Relaxed surfaces of BiScY2O6 (R-3)

Miller indices refer to the conventional cell with roughly a = 5.7 Å, c = 29.2 Å. A slab's termination, or an adsorbate's site, needn't be the most stable one. Unless it was free, the lattice is the bulk crystal's, which may come from another functional.

A (0001) slab (2 Bi, 12 O, 2 Sc and 4 Y atoms), relaxed in r2SCAN:
20
Lattice="5.7486 0 0 -2.8743 4.9784 0 0 0 24.2774" pbc="T T F"
Bi 0 0 7.669
O 3.912 0.034 8.659
O 0.948 1.574 8.659
O 3.763 3.37 8.659
Sc 2.874 1.659 9.576
Y 0 3.319 9.91
O 2.138 0.197 10.939
O 4.509 1.753 10.939
O 1.976 3.028 10.939
Y 0 0 11.623
Y 2.874 1.659 12.654
O 0.736 1.462 13.338
O -1.976 3.61 13.338
O 1.24 4.885 13.338
Y 0 3.319 14.368
Sc 0 0 14.701
O 1.926 0.086 15.618
O 4.711 1.625 15.618
O 1.985 3.267 15.618
Bi 2.874 1.659 16.608
